Relaxed structures: Im-3m Na(100) on I41/amd Mo2N(001)

1 cell of Na(100) on 1 of Mo2N(001), with [010] along [100]; the film is strained by +1.7% and +1.7% in the plane and −1.7% along its normal. The learned potential PET-MAD placed the film on the substrate, for up to three pairs of terminations. DFT then relaxed up to 6 Å on each side of the interface, with the rest of the substrate held and the rest of the film rigid, and the same atoms of each slab alone.

The interface (Mo12N6Na6), relaxed in r2SCAN+rVV10:
24
Lattice="4.2552 0 0 0 4.2552 0 0 0 35.84" pbc="T T F"
N 4.229 2.052 7.077
Mo 2.103 2.256 7.372
Mo 4.241 4.224 7.419
Mo 2.104 0.007 9.128
Mo 4.226 2.08 9.246
N 2.089 2.107 9.368
Mo 4.221 0.022 11.173
N 2.077 0.001 11.254
Mo 2.145 2.131 11.438
Mo 4.249 2.123 13.059
Mo 2.116 0 13.343
N 4.244 4.253 13.264
N 4.241 2.126 15.133
Mo 2.12 2.13 15.232
Mo 4.243 4.25 15.4
Mo 2.108 4.255 17.131
Mo 4.252 2.12 17.164
N 2.123 2.128 17.339
Na 4.231 4.245 19.543
Na 2.114 2.119 19.902
Na 0.079 4.235 22.907
Na 2.207 2.107 25.174
Na 0.067 4.22 27.219
Na 2.195 2.097 29.272

The strained slab of Im-3m Na(100) alone (Na6), relaxed in r2SCAN+rVV10:
6
Lattice="4.2552 0 0 0 4.2552 0 0 0 24" pbc="T T F"
Na 0.11 0.004 6.597
Na 2.238 2.131 8.706
Na 0.107 0.005 10.843
Na 2.234 2.134 13.023
Na 0.094 4.247 15.067
Na 2.222 2.123 17.12
